Relaxed point defects in TiSi2Cu6S9 (Imm2)

Each is one defect in a periodic cell, named by the atoms that it adds and removes. Nearby atoms may have rearranged, and its site needn't be the most stable one. Unless it was free, the lattice is the bulk crystal's, which may come from another functional.

One interstitial Ti atom (Cu18S27Si6Ti4, charge +1, atomic moments summing to 2.4 μB), loosely relaxed in r2SCAN:
55
Lattice="10.9145 0 0 5.4573 -5.5997 -7.848 5.4573 5.5997 -7.848" pbc="T T T"
Cu 18.264 -0.014 -15.603
Ti 12.818 0.019 -14.271
Si 16.422 -1.778 -13.117
Si 16.432 1.804 -13.112
Cu 9.126 -1.923 -12.966
Cu 9.156 1.883 -12.902
Cu 12.694 2.029 -12.804
S 9.091 -0.023 -11.757
S 16.379 0.015 -11.804
S 12.696 -0.008 -11.732
Cu 7.33 -0.003 -10.372
Cu 14.567 -0.045 -10.389
Cu 14.607 3.591 -10.373
Cu 7.279 -3.747 -10.326
Cu 14.656 -3.709 -10.323
Ti 10.829 -0.003 -10.349
Cu 7.299 3.714 -10.334
S 10.974 -2.106 -9.164
S 10.929 2.117 -9.177
S 7.257 -1.845 -9.052
S 14.623 -1.849 -9.009
S 14.585 1.808 -9.017
S 7.248 1.862 -9.049
Ti 16.122 -5.538 -7.911
Si 5.506 -1.791 -7.899
Si 16.393 1.828 -7.931
Cu 9.155 -1.915 -7.784
Cu 9.143 1.874 -7.757
Cu 12.775 -1.926 -7.702
Cu 12.699 1.846 -7.72
S 5.458 0.035 -6.593
S 9.136 -0.018 -6.567
S 5.466 3.633 -6.584
S 5.491 -3.558 -6.519
S 9.167 3.784 -6.458
S 12.72 -3.776 -6.41
S 9.162 -3.744 -6.43
S 12.665 -0.023 -6.45
S 12.696 3.755 -6.442
Cu 7.333 0.002 -5.254
Cu 3.648 -0.014 -5.192
Ti 10.864 0.028 -5.14
Cu 7.253 3.541 -5.039
S 10.935 -2.069 -3.952
S 10.938 2.113 -3.926
S 3.686 -1.814 -3.814
S 7.254 -1.752 -3.81
S 3.68 1.834 -3.822
S 7.271 1.781 -3.795
Si 5.468 -1.805 -2.698
Si 5.468 1.838 -2.717
S 8.942 -0.059 -1.457
S 5.56 0.029 -1.438
S 1.791 -0.008 -1.167
Cu 3.869 0.03 -0.11

One interstitial Si atom (Cu18S27Si7Ti3, charge +4), relaxed in r2SCAN:
55
Lattice="10.9145 0 0 5.4573 -5.5997 -7.848 5.4573 5.5997 -7.848" pbc="T T T"
Ti 21.744 0.034 -15.604
Si 14.028 0.011 -13.331
Cu 9.157 1.891 -12.917
Cu 12.705 1.892 -12.924
S 15.921 0.025 -12.1
S 9.064 -0.04 -11.819
S 12.674 -0.018 -11.508
Cu 7.284 -3.783 -10.379
Cu 14.571 3.646 -10.369
Cu 7.28 3.758 -10.394
Cu 14.604 -3.741 -10.335
Ti 10.624 0.037 -10.254
Cu 14.554 -0.035 -10.14
Cu 7.813 -0.03 -9.992
S 11.004 -2.06 -9.207
S 11.006 2.12 -9.166
S 7.194 -1.92 -9.066
S 7.18 1.903 -9.116
S 14.602 -1.905 -8.987
S 14.601 1.875 -8.998
Cu 9.154 1.551 -8.053
Cu 9.183 -1.607 -8.001
Si 16.381 -1.786 -7.867
Si 16.383 1.814 -7.89
Cu 9.091 -5.57 -7.825
Cu 12.76 -1.906 -7.68
Cu 12.748 1.881 -7.683
S 9.165 -3.571 -6.553
S 5.456 0.026 -6.588
S 9.175 3.629 -6.557
S 12.757 -3.791 -6.459
S 5.47 -3.512 -6.505
S 9.093 0 -6.466
S 12.685 -0.005 -6.466
S 5.487 3.556 -6.546
S 12.749 3.805 -6.483
Si 11.018 -3.62 -5.375
Si 11.021 3.666 -5.36
Cu 3.643 -0.02 -5.189
Cu 7.276 -0.028 -5.173
Ti 10.92 0.035 -5.131
Cu 3.678 3.646 -5.141
Cu 7.308 3.638 -5.132
S 10.911 -2.048 -3.947
S 10.927 2.107 -3.913
S 3.676 -1.82 -3.82
S 7.248 -1.829 -3.813
S 3.675 1.825 -3.829
S 7.263 1.82 -3.807
Si 5.451 -1.782 -2.704
Si 5.457 1.814 -2.729
S 5.471 0.032 -1.395
S 9.136 -0.049 -1.349
S 1.741 -0.007 -1.219
Cu 7.344 0.007 -0.026

One interstitial Si atom (Cu18S27Si7Ti3, charge +2), loosely relaxed in r2SCAN:
55
Lattice="10.9145 0 0 5.4573 -5.5997 -7.848 5.4573 5.5997 -7.848" pbc="T T T"
Ti 11.044 0.049 -15.596
Cu 18.16 0.004 -15.606
Si 12.809 -0.304 -13.649
Si 16.477 -1.781 -13.043
Cu 9.211 1.895 -13.004
S 9.245 -0.053 -11.91
S 16.488 0.052 -11.823
S 12.814 0.126 -11.522
Cu 7.521 -0.019 -10.477
Cu 7.331 -3.669 -10.369
Cu 14.778 -0.071 -10.369
Cu 7.297 3.662 -10.419
Ti 10.771 0.082 -10.321
Cu 14.614 3.713 -10.323
Cu 14.748 -3.835 -10.173
S 10.949 -1.991 -9.183
S 7.3 -1.805 -9.071
S 7.227 1.82 -9.12
S 14.529 1.8 -9.108
S 10.87 2.158 -9.126
S 14.65 -1.86 -9.031
Si 16.326 1.726 -8.042
Si 5.527 -1.78 -7.923
Cu 8.953 -5.507 -7.757
Cu 9.176 -1.811 -7.761
Cu 12.78 -1.877 -7.746
Cu 12.68 1.847 -7.749
Cu 9.036 1.916 -7.725
S 5.438 3.407 -6.681
S 5.456 0.021 -6.633
S 5.579 -3.433 -6.534
S 9.102 0.048 -6.493
S 12.67 -0.003 -6.456
S 12.677 3.75 -6.463
S 9.206 -3.658 -6.409
S 12.752 -3.727 -6.448
S 9.162 3.831 -6.367
Cu 7.277 2.836 -5.548
Si 11.018 -3.725 -5.29
Cu 3.655 -0.027 -5.206
Cu 7.285 0.122 -5.172
Cu 3.675 3.619 -5.208
Ti 10.889 0.055 -5.126
Cu 7.394 -3.545 -4.997
S 10.917 -2.029 -3.941
S 10.941 2.114 -3.875
S 3.698 -1.833 -3.847
S 3.724 1.835 -3.848
S 7.24 -1.692 -3.746
S 7.322 1.826 -3.615
Si 5.435 -1.739 -2.665
Si 5.449 1.851 -2.656
S 1.795 -0.007 -1.381
S 5.393 0.062 -1.321
S 9.133 -0.086 -1.109

One interstitial Si atom (Cu18S27Si7Ti3, charge +3, atomic moments summing to 0.8 μB), relaxed in r2SCAN:
55
Lattice="10.9145 0 0 5.4573 -5.5997 -7.848 5.4573 5.5997 -7.848" pbc="T T T"
Ti 10.868 0.026 -15.584
Si 13.888 0.012 -13.415
Cu 9.147 1.885 -12.929
Cu 12.686 1.945 -12.927
S 15.849 0.022 -12.147
S 9.081 -0.034 -11.8
S 12.587 0.031 -11.46
Cu 7.283 -3.789 -10.381
Cu 7.289 3.74 -10.397
Cu 14.591 3.654 -10.359
Cu 14.625 -3.74 -10.323
Ti 10.621 0.032 -10.196
Cu 14.512 -0.007 -10.198
Cu 7.799 -0.02 -10.003
S 11.021 -2.075 -9.187
S 11.025 2.126 -9.155
S 7.192 -1.913 -9.079
S 7.185 1.897 -9.103
S 14.61 -1.876 -9.012
S 14.595 1.873 -8.994
Cu 9.192 -1.592 -8.02
Cu 9.177 1.563 -8.033
Si 16.381 -1.781 -7.883
Si 16.38 1.811 -7.893
Cu 12.823 5.591 -7.856
Cu 9.125 5.591 -7.847
Cu 12.797 -1.914 -7.677
Cu 12.758 1.875 -7.654
S 9.179 -3.528 -6.602
S 5.462 0.023 -6.587
S 9.212 3.544 -6.61
S 5.459 -3.497 -6.515
S 9.102 -0.01 -6.46
S 5.478 3.54 -6.541
S 12.749 3.804 -6.457
S 12.743 -3.796 -6.447
S 12.678 -0.018 -6.448
Si 10.974 -3.64 -5.398
Si 10.986 3.671 -5.384
Cu 3.65 -0.025 -5.182
Cu 7.284 -0.004 -5.171
Ti 10.913 0.03 -5.112
Cu 7.299 3.619 -5.137
Cu 3.68 3.651 -5.124
S 10.918 -2.064 -3.949
S 10.929 2.111 -3.917
S 3.692 -1.828 -3.814
S 7.26 -1.803 -3.801
S 3.689 1.822 -3.822
S 7.275 1.828 -3.791
Si 5.466 -1.785 -2.695
Si 5.468 1.817 -2.715
S 5.497 0.027 -1.391
S 9.166 -0.043 -1.321
S 1.756 -0.019 -1.229

One interstitial Si atom (Cu18S27Si7Ti3, charge +1, atomic moments summing to 0.8 μB), loosely relaxed in r2SCAN:
55
Lattice="10.9145 0 0 5.4573 -5.5997 -7.848 5.4573 5.5997 -7.848" pbc="T T T"
Ti 11.053 0.047 -15.597
Cu 18.157 0.002 -15.597
Si 12.811 -0.297 -13.658
Si 16.486 -1.774 -13.065
Cu 9.228 1.88 -12.98
S 9.135 -0.039 -11.87
S 16.482 0.048 -11.837
S 12.94 0.145 -11.582
Cu 7.337 -3.668 -10.387
Cu 7.445 -0.036 -10.432
Ti 10.856 0.074 -10.409
Cu 7.306 3.652 -10.422
Cu 14.823 -0.066 -10.341
Cu 14.614 3.715 -10.318
Cu 14.747 -3.832 -10.177
S 10.935 -2.007 -9.158
S 7.283 -1.819 -9.061
S 7.217 1.814 -9.114
S 14.529 1.805 -9.095
S 10.837 2.148 -9.133
S 14.644 -1.859 -9.024
Si 16.326 1.733 -8.032
Si 5.518 -1.783 -7.918
Cu 8.952 -5.503 -7.755
Cu 9.141 -1.835 -7.751
Cu 12.654 1.826 -7.77
Cu 12.775 -1.877 -7.742
Cu 9.019 1.916 -7.713
S 5.449 3.413 -6.675
S 5.452 0.022 -6.626
S 5.562 -3.435 -6.532
S 9.101 0.036 -6.503
S 12.688 3.731 -6.473
S 9.197 -3.661 -6.406
S 12.754 -3.722 -6.442
S 12.669 -0.005 -6.449
S 9.182 3.818 -6.396
Cu 7.309 2.841 -5.555
Si 11.015 -3.741 -5.299
Cu 3.655 -0.017 -5.194
Cu 7.29 0.128 -5.173
Cu 3.706 3.662 -5.202
Ti 10.881 0.044 -5.129
Cu 7.361 -3.516 -5.012
S 10.916 -2.044 -3.941
S 3.738 1.853 -3.854
S 10.938 2.117 -3.89
S 3.711 -1.829 -3.846
S 7.236 -1.68 -3.742
S 7.322 1.832 -3.619
Si 5.438 -1.754 -2.639
Si 5.452 1.875 -2.638
S 1.796 -0.007 -1.39
S 5.392 0.069 -1.316
S 9.132 -0.08 -1.104

S in place of one Cu atom (Cu17S28Si6Ti3, charge +1), loosely relaxed in r2SCAN:
54
Lattice="10.9145 0 0 5.4573 -5.5997 -7.848 5.4573 5.5997 -7.848" pbc="T T T"
Ti 21.746 0 -15.644
Si 16.404 -1.728 -13.204
Cu 12.75 -1.912 -13.005
Cu 9.172 1.846 -13.019
Cu 12.71 1.82 -12.967
S 16.353 0.066 -11.889
S 9.12 -0.04 -11.809
S 12.67 -0.036 -11.716
Cu 7.312 -0.044 -10.461
Cu 14.531 -3.728 -10.381
Ti 10.861 -0.039 -10.402
Cu 14.563 -0.03 -10.447
Cu 7.28 3.643 -10.357
Cu 14.556 3.635 -10.343
S 10.917 -2.125 -9.299
S 7.191 -1.923 -9.213
S 14.568 -1.846 -9.099
S 14.598 1.795 -9.054
S 10.899 2.037 -9.146
S 7.277 1.774 -9.032
Si 16.368 -1.839 -8.011
Si 16.385 1.783 -7.944
Cu 12.776 5.584 -7.863
Cu 9.076 -5.493 -7.832
Cu 12.686 -1.957 -7.847
Cu 12.726 1.854 -7.738
Cu 9.118 1.885 -7.633
S 8.79 -1.336 -7.143
S 5.453 -0.041 -6.665
S 5.488 -3.516 -6.605
S 12.668 -0.071 -6.555
S 5.474 3.52 -6.613
S 12.709 -3.759 -6.49
S 12.706 3.771 -6.488
S 9.14 3.872 -6.478
S 9.11 -3.665 -6.443
S 9.296 0.339 -5.975
Si 10.972 -3.734 -5.334
Cu 14.51 -0.097 -5.249
Cu 3.686 3.658 -5.173
Cu 7.14 -0.089 -5.107
Ti 11.289 0.075 -4.841
S 10.923 -2.101 -3.924
S 3.682 1.781 -3.917
S 7.222 1.825 -3.891
S 10.873 2.216 -3.931
S 3.678 -1.885 -3.834
S 7.214 -1.908 -3.795
Si 5.462 1.81 -2.77
Si 5.438 -1.848 -2.67
Cu 12.682 1.795 -2.657
S 5.449 0.013 -1.423
S 9.109 -0.026 -1.37
S 1.726 -0.032 -1.288

S in place of one Ti atom (Cu18S28Si6Ti2, charge -2), loosely relaxed in r2SCAN:
54
Lattice="10.9145 0 0 5.4573 -5.5997 -7.848 5.4573 5.5997 -7.848" pbc="T T T"
Ti 10.855 0.008 -15.573
Si 16.353 -1.754 -13.105
Cu 12.636 -1.942 -12.847
S 9.142 -0.021 -11.948
S 12.554 0.052 -11.793
S 16.323 0.082 -11.821
S 10.799 0.647 -10.791
Cu 7.379 0.023 -10.543
Cu 14.424 0.019 -10.47
Cu 7.298 -3.756 -10.352
Cu 14.593 -3.75 -10.36
Si 10.937 3.607 -10.414
Cu 14.581 3.643 -10.371
Cu 7.307 3.658 -10.362
S 10.915 -2.105 -9.288
S 7.245 -1.797 -9.142
S 14.587 -1.809 -9.112
S 7.286 1.805 -9.043
S 14.609 1.818 -9.02
S 11.015 2.417 -8.698
Si 16.388 -1.781 -8.011
Cu 9.165 -1.905 -7.869
Cu 12.69 -1.875 -7.862
Si 16.416 1.79 -7.937
Cu 9.106 5.558 -7.804
Cu 12.745 5.562 -7.815
Cu 9.087 1.91 -7.599
Cu 12.905 1.879 -7.522
S 5.475 -3.464 -6.629
S 5.471 -0.017 -6.628
S 5.476 3.495 -6.583
S 9.148 -3.73 -6.509
S 12.641 -3.722 -6.521
S 9.106 -0.066 -6.539
S 12.692 -0.072 -6.422
S 9.06 3.83 -6.296
S 12.715 3.843 -6.304
Si 10.905 -3.754 -5.365
Cu 7.291 -3.734 -5.263
Cu 14.557 -3.734 -5.317
Ti 10.855 0.036 -5.151
Cu 3.688 -0.131 -5.143
Cu 7.329 -0.107 -5.15
Cu 3.738 3.582 -5.079
S 10.925 -2.061 -3.968
S 10.935 2.107 -3.925
S 3.719 -1.964 -3.79
S 7.221 -1.94 -3.792
S 3.7 1.733 -3.818
S 7.226 1.752 -3.806
Si 5.462 1.791 -2.614
S 5.442 -0.026 -1.387
S 9.118 -0.047 -1.289
S 1.729 -0.039 -1.223

S in place of one Ti atom (Cu18S28Si6Ti2, charge -1, atomic moments summing to 0.8 μB), loosely relaxed in r2SCAN:
54
Lattice="10.9145 0 0 5.4573 -5.5997 -7.848 5.4573 5.5997 -7.848" pbc="T T T"
Ti 10.854 0.014 -15.594
Cu 14.551 -0.021 -15.641
Cu 18.22 0.002 -15.641
Si 16.369 -1.767 -13.121
Cu 9.127 1.879 -13.057
S 9.158 -0.078 -11.954
S 12.577 0.001 -11.861
S 16.333 0.058 -11.813
S 10.841 0.308 -10.801
Cu 7.388 -0.012 -10.534
Cu 14.418 -0.003 -10.475
Cu 14.589 -3.736 -10.359
Cu 7.311 3.666 -10.359
Cu 14.588 3.66 -10.363
Si 10.938 3.757 -10.394
Cu 7.268 -3.754 -10.347
S 10.899 -2.165 -9.137
S 7.235 -1.815 -9.116
S 14.58 -1.813 -9.097
S 7.279 1.799 -9.076
S 14.6 1.813 -9.055
S 10.988 2.352 -8.863
Si 16.378 -1.776 -7.985
Si 16.408 1.778 -7.971
Cu 9.107 -1.929 -7.789
Cu 12.731 -1.897 -7.8
Cu 9.117 1.907 -7.67
Cu 12.85 1.883 -7.606
S 5.467 -3.467 -6.605
S 5.464 -0.001 -6.626
S 5.473 3.489 -6.622
S 9.107 -0.033 -6.543
S 9.132 -3.751 -6.444
S 12.671 -3.73 -6.446
S 12.692 -0.04 -6.436
S 9.105 3.808 -6.363
S 12.7 3.826 -6.366
Si 10.912 -3.75 -5.317
Cu 7.273 -3.672 -5.181
Cu 7.335 -0.051 -5.161
Ti 10.861 0.041 -5.159
Cu 3.71 3.543 -5.165
Cu 3.68 -0.089 -5.145
Cu 7.233 3.626 -5.111
S 10.929 -2.041 -3.954
S 10.925 2.111 -3.931
S 3.733 -1.906 -3.776
S 7.219 -1.861 -3.777
S 3.687 1.774 -3.798
S 7.214 1.807 -3.795
Si 5.452 1.836 -2.606
S 5.445 0.029 -1.354
S 9.11 -0.029 -1.294
S 1.737 -0.034 -1.224

Cu in place of one S atom (Cu19S26Si6Ti3, charge +1), loosely relaxed in r2SCAN:
54
Lattice="10.9145 0 0 5.4573 -5.5997 -7.848 5.4573 5.5997 -7.848" pbc="T T T"
Cu 18.067 0.014 -15.667
Ti 10.881 -0.006 -15.573
Cu 14.331 0.003 -15.512
Cu 12.671 1.358 -13.313
Si 16.36 -1.795 -13.169
Si 16.378 1.799 -13.153
Cu 9.106 1.911 -12.907
S 9.103 -0.038 -11.811
S 16.352 0.009 -11.846
S 12.674 -0.082 -11.651
Cu 7.229 -3.742 -10.351
Cu 7.328 -0.035 -10.445
Cu 14.58 -0.036 -10.409
Ti 10.814 0.07 -10.384
Cu 7.331 3.643 -10.368
Cu 14.619 -3.706 -10.325
Cu 15.025 3.711 -10.146
S 10.911 -1.998 -9.177
S 10.988 2.126 -9.227
S 7.217 -1.852 -9.071
S 7.247 1.804 -9.06
S 14.578 -1.827 -9.019
S 14.588 1.812 -9.05
Si 16.379 -1.808 -7.923
Si 16.381 1.783 -7.943
Cu 9.099 -1.91 -7.798
Cu 9.193 1.885 -7.814
Cu 12.723 -1.901 -7.698
Cu 12.692 1.858 -7.741
S 5.429 0.005 -6.596
S 9.176 -0.028 -6.581
S 5.451 3.494 -6.577
S 5.411 -3.507 -6.536
S 12.658 3.771 -6.473
S 12.69 -3.759 -6.419
S 9.134 -3.687 -6.419
S 12.676 0.005 -6.448
S 9.107 3.722 -6.43
Cu 7.359 0.376 -5.438
Cu 3.631 -0.027 -5.152
Cu 3.633 3.669 -5.181
Ti 10.88 0.048 -5.137
Cu 7.246 3.648 -5.13
S 10.983 -2.055 -3.986
S 10.901 2.12 -3.928
S 3.762 -1.814 -3.791
S 3.629 1.86 -3.827
S 7.165 1.79 -3.717
Cu 7.539 -0.48 -2.984
Si 5.637 -1.689 -2.741
Si 5.329 1.842 -2.598
S 1.686 -0.04 -1.272
S 5.24 0.103 -1.266
S 9.035 -0.002 -1.24

Cu in place of one S atom (Cu19S26Si6Ti3, charge -1), loosely relaxed in r2SCAN:
54
Lattice="10.9145 0 0 5.4573 -5.5997 -7.848 5.4573 5.5997 -7.848" pbc="T T T"
Si 16.381 -1.767 -13.177
Si 16.385 1.789 -13.173
Cu 9.15 -1.804 -13.049
Cu 12.72 -1.786 -13.018
Cu 9.144 1.773 -12.976
Cu 12.742 1.776 -12.944
S 16.362 0.016 -11.825
S 9.07 -0.036 -11.655
S 12.693 -0.026 -11.577
Cu 7.284 -3.704 -10.435
Cu 14.558 -3.686 -10.438
Cu 7.26 3.671 -10.41
Cu 14.624 3.685 -10.436
Cu 7.279 -0.034 -10.276
Ti 10.855 0.012 -10.317
Cu 14.596 -0.028 -10.288
S 10.924 -2.115 -9.194
S 10.924 2.129 -9.175
S 14.656 1.903 -9.051
S 7.176 -1.914 -9.009
S 14.659 -1.901 -9.008
S 7.181 1.892 -9.027
Cu 9.088 -1.983 -7.796
Cu 12.783 -1.948 -7.772
Cu 9.098 1.891 -7.788
Cu 12.775 1.893 -7.804
Cu 9.13 5.581 -7.849
Cu 12.742 5.583 -7.843
Si 5.469 -1.835 -7.658
Si 5.459 1.865 -7.714
S 9.101 -0.04 -6.617
S 5.475 3.826 -6.627
S 5.49 -3.754 -6.521
S 12.622 -0.006 -6.543
S 9.142 3.785 -6.459
S 12.69 3.779 -6.471
S 9.138 -3.798 -6.435
S 12.701 -3.79 -6.447
Cu 5.399 0.033 -6.431
Ti 10.832 0.037 -5.177
Cu 7.555 -0.007 -5.023
Cu 14.177 -0.017 -4.95
S 10.938 -2.057 -4.023
S 10.925 2.122 -3.974
S 3.708 -1.908 -3.886
S 7.233 -1.891 -3.881
S 3.71 1.911 -3.933
S 7.219 1.905 -3.928
Si 5.463 1.831 -2.76
Si 5.468 -1.812 -2.74
S 5.446 0.026 -1.466
S 1.845 -0.003 -1.368
S 9.022 -0.002 -1.419
Ti 10.876 0.069 -0.141

Cu in place of one Ti atom (Cu19S27Si6Ti2, charge -3), relaxed in r2SCAN:
54
Lattice="10.9145 0 0 5.4573 -5.5997 -7.848 5.4573 5.5997 -7.848" pbc="T T T"
Cu 18.201 -0.027 -15.654
Cu 14.554 -0.028 -15.648
Ti 10.837 0.037 -15.485
Si 16.371 -1.776 -13.189
Cu 12.718 -1.856 -12.968
Cu 9.161 -1.838 -12.971
Cu 9.185 1.797 -13.001
Cu 12.698 1.799 -12.981
S 16.37 0.037 -11.895
S 9.081 0 -11.735
S 12.748 -0.012 -11.721
Si 10.922 -3.698 -10.478
Cu 7.289 -0.01 -10.454
Cu 10.918 0.021 -10.484
Cu 14.581 -0.013 -10.452
Si 10.918 3.701 -10.476
Cu 14.6 -3.729 -10.353
Cu 7.298 3.705 -10.357
Cu 14.58 3.669 -10.37
Cu 7.282 -3.747 -10.34
S 10.924 -1.991 -9.226
S 10.919 2.01 -9.206
S 7.23 -1.812 -9.087
S 14.605 -1.81 -9.071
S 7.228 1.832 -9.068
S 14.592 1.825 -9.047
Si 16.384 -1.79 -7.945
Si 16.378 1.83 -7.94
Cu 9.142 -1.908 -7.803
Cu 12.725 -1.89 -7.789
Cu 9.148 1.86 -7.762
Cu 12.698 1.858 -7.747
S 5.459 0.027 -6.62
S 5.459 3.505 -6.557
S 9.128 -3.74 -6.474
S 12.694 -3.735 -6.47
S 5.477 -3.446 -6.538
S 9.094 -0.027 -6.536
S 9.135 3.738 -6.453
S 12.671 -0.015 -6.445
S 12.685 3.743 -6.446
Si 10.916 -3.783 -5.371
Ti 10.85 0.032 -5.15
Cu 3.663 -0.012 -5.149
Cu 7.316 -0.013 -5.142
S 10.924 -2.063 -3.978
S 10.932 2.119 -3.945
S 3.698 -1.861 -3.821
S 7.218 -1.864 -3.816
S 3.696 1.861 -3.812
S 7.224 1.855 -3.805
S 5.44 0.01 -1.384
S 9.129 -0.023 -1.27
S 1.703 -0.011 -1.183

Cu in place of one Ti atom (Cu19S27Si6Ti2, charge -1, atomic moments summing to 1.7 μB), loosely relaxed in r2SCAN:
54
Lattice="10.9145 0 0 5.4573 -5.5997 -7.848 5.4573 5.5997 -7.848" pbc="T T T"
Cu 14.555 -0.024 -15.656
Ti 10.844 0.034 -15.551
Si 16.392 -1.786 -13.157
Cu 9.13 -1.867 -12.972
Cu 12.772 -1.901 -12.977
Cu 9.155 1.795 -12.99
Cu 12.744 1.838 -12.991
S 16.37 0.038 -11.859
S 9.151 -0.02 -11.753
S 12.697 -0.01 -11.778
Si 10.903 -3.719 -10.479
Cu 7.335 0.006 -10.495
Cu 14.503 0 -10.475
Cu 10.949 0.015 -10.429
Cu 7.293 3.695 -10.357
Cu 14.571 3.665 -10.368
Cu 7.285 -3.74 -10.334
Cu 14.594 -3.714 -10.336
S 10.911 -2.016 -9.196
S 10.91 2.016 -9.19
S 7.231 -1.802 -9.096
S 14.591 -1.795 -9.069
S 7.232 1.83 -9.064
S 14.578 1.821 -9.051
Si 16.385 -1.774 -7.952
Si 16.376 1.817 -7.943
Cu 9.108 -1.89 -7.784
Cu 12.729 -1.884 -7.764
Cu 9.137 1.869 -7.751
Cu 12.757 5.574 -7.811
Cu 12.695 1.869 -7.74
S 5.469 -3.454 -6.563
S 5.449 0.027 -6.615
S 5.456 3.514 -6.578
S 9.152 -3.745 -6.481
S 12.708 -3.747 -6.461
S 9.093 -0.014 -6.52
S 9.158 3.757 -6.451
S 12.657 -0.008 -6.442
S 12.7 3.75 -6.443
Si 10.931 -3.771 -5.352
Cu 3.645 -0.025 -5.158
Cu 7.317 -0.005 -5.128
Ti 10.852 0.034 -5.135
S 10.919 -2.063 -3.971
S 10.93 2.117 -3.93
S 3.688 -1.867 -3.827
S 7.219 -1.867 -3.82
S 3.689 1.843 -3.813
S 7.227 1.861 -3.789
Si 5.446 -1.887 -2.644
S 5.447 -0.003 -1.38
S 9.122 -0.024 -1.297
S 1.718 -0.015 -1.206

Cu in place of one Ti atom (Cu19S27Si6Ti2, charge -2, atomic moments summing to 0.9 μB), loosely relaxed in r2SCAN:
54
Lattice="10.9145 0 0 5.4573 -5.5997 -7.848 5.4573 5.5997 -7.848" pbc="T T T"
Cu 18.208 -0.024 -15.66
Ti 10.844 0.035 -15.514
Si 16.379 -1.79 -13.169
Cu 9.137 -1.866 -12.983
Cu 12.726 -1.871 -12.982
Cu 9.169 1.809 -13.001
Cu 12.712 1.825 -13.003
S 16.373 0.037 -11.861
S 9.167 -0.013 -11.767
S 12.679 -0.006 -11.769
Si 10.923 -3.709 -10.484
Cu 7.347 0.002 -10.502
Cu 14.529 -0.012 -10.491
Si 10.916 3.714 -10.488
Cu 14.597 -3.728 -10.352
Cu 10.937 0.025 -10.415
Cu 7.297 3.701 -10.351
Cu 14.575 3.667 -10.373
Cu 7.292 -3.745 -10.33
S 10.911 -2.012 -9.193
S 10.912 2.036 -9.176
S 7.227 -1.804 -9.094
S 14.59 -1.807 -9.076
S 7.23 1.829 -9.066
S 14.581 1.823 -9.056
Si 16.377 -1.776 -7.956
Si 16.371 1.816 -7.946
Cu 9.113 -1.911 -7.784
Cu 12.725 -1.885 -7.769
Cu 9.1 5.569 -7.803
Cu 9.137 1.861 -7.747
Cu 12.702 1.863 -7.74
S 5.477 -3.443 -6.555
S 5.453 0.024 -6.619
S 5.46 3.5 -6.571
S 9.143 -3.751 -6.468
S 12.703 -3.742 -6.457
S 9.095 -0.027 -6.531
S 12.66 -0.01 -6.437
S 9.148 3.744 -6.445
S 12.694 3.751 -6.441
Si 10.923 -3.77 -5.353
Cu 3.655 -0.015 -5.155
Cu 7.316 -0.012 -5.145
Ti 10.844 0.035 -5.145
S 10.924 -2.057 -3.969
S 10.94 2.115 -3.93
S 3.692 -1.854 -3.82
S 7.216 -1.857 -3.817
S 3.698 1.846 -3.808
S 7.226 1.85 -3.805
S 5.442 0.007 -1.384
S 9.13 -0.025 -1.281
S 1.713 -0.013 -1.189

Cu in place of one Si atom (Cu19S27Si5Ti3, charge -3), loosely relaxed in r2SCAN:
54
Lattice="10.9145 0 0 5.4573 -5.5997 -7.848 5.4573 5.5997 -7.848" pbc="T T T"
Ti 21.751 0.052 -15.612
Cu 9.128 -1.93 -12.979
Cu 12.764 -1.927 -12.966
Cu 9.12 1.896 -13.002
Cu 12.724 1.888 -12.972
S 16.351 0.027 -11.88
S 9.072 -0.011 -11.79
S 12.711 -0.014 -11.725
Cu 7.289 0.025 -10.417
Cu 14.572 0.001 -10.401
Ti 10.873 0.073 -10.414
Cu 14.56 3.645 -10.421
Cu 7.272 3.715 -10.42
Cu 7.285 -3.714 -10.347
Cu 14.593 -3.714 -10.344
S 10.923 -1.982 -9.194
S 10.951 1.933 -9.163
S 7.219 -1.804 -9.052
S 7.225 1.881 -9.061
S 14.6 -1.817 -9.022
S 14.598 1.848 -9.027
Si 16.381 -1.776 -7.882
Si 16.384 1.831 -7.916
Cu 9.105 5.583 -7.857
Cu 9.168 1.846 -7.785
Cu 9.132 -1.925 -7.75
Cu 12.717 -1.881 -7.714
Cu 12.693 1.812 -7.737
S 5.45 0.038 -6.572
S 5.475 3.557 -6.568
S 9.126 -3.782 -6.471
S 12.68 -3.776 -6.473
S 5.472 -3.493 -6.541
S 9.106 -0.02 -6.535
S 9.144 3.755 -6.478
S 12.693 3.759 -6.476
S 12.65 -0.011 -6.401
Si 10.905 -3.771 -5.365
Si 10.92 3.807 -5.348
Cu 3.649 -0.082 -5.138
Cu 7.342 -0.072 -5.14
Ti 10.827 0.017 -5.12
S 10.903 -2.084 -4
S 3.596 -1.88 -3.864
S 7.309 -1.88 -3.868
S 10.927 2.137 -3.941
S 3.703 1.839 -3.803
S 7.226 1.842 -3.802
Cu 5.459 -1.793 -2.639
Si 5.468 1.807 -2.613
S 9.124 -0.049 -1.357
S 5.461 0.112 -1.352
S 1.73 -0.005 -1.247
Cu 7.323 0.002 -0.018
